Relaxed crystal structures

Ti(N3)Cl3 (P-1), relaxed in r2SCAN+rVV10:
{"group": "P-1", "cell": {"a": 5.783, "b": 6.57, "c": 7.46, "alpha": 87.65, "beta": 82.77, "gamma": 79.1}, "sites": [["Ti", "2i", 0.2184, 0.4309, 0.1362], ["N", "2i", 0.1103, 0.3853, 0.8783], ["N", "2i", 0.2137, 0.2529, 0.7697], ["N", "2i", 0.3107, 0.1322, 0.6703], ["Cl", "2i", 0.119, 0.1445, 0.2554], ["Cl", "2i", 0.2617, 0.5829, 0.3857], ["Cl", "2i", 0.3922, 0.735, 0.9621]]}

KN3 (R-3m), relaxed in r2SCAN+rVV10:
{"group": "R-3m", "cell": {"a": 5.342, "c": 7.79}, "sites": [["K", "3a", 0, 0, 0], ["N", "3b", 0, 0, 0.5], ["N", "6c", 0, 0, 0.349]]}

KN3 (P2/m), relaxed in r2SCAN+rVV10:
{"group": "P2/m", "cell": {"a": 3.477, "b": 3.518, "c": 5.369, "beta": 96.47}, "sites": [["K", "1a", 0, 0, 0], ["N", "1h", 0.5, 0.5, 0.5], ["N", "2n", 0.561, 0.5, 0.2891]]}
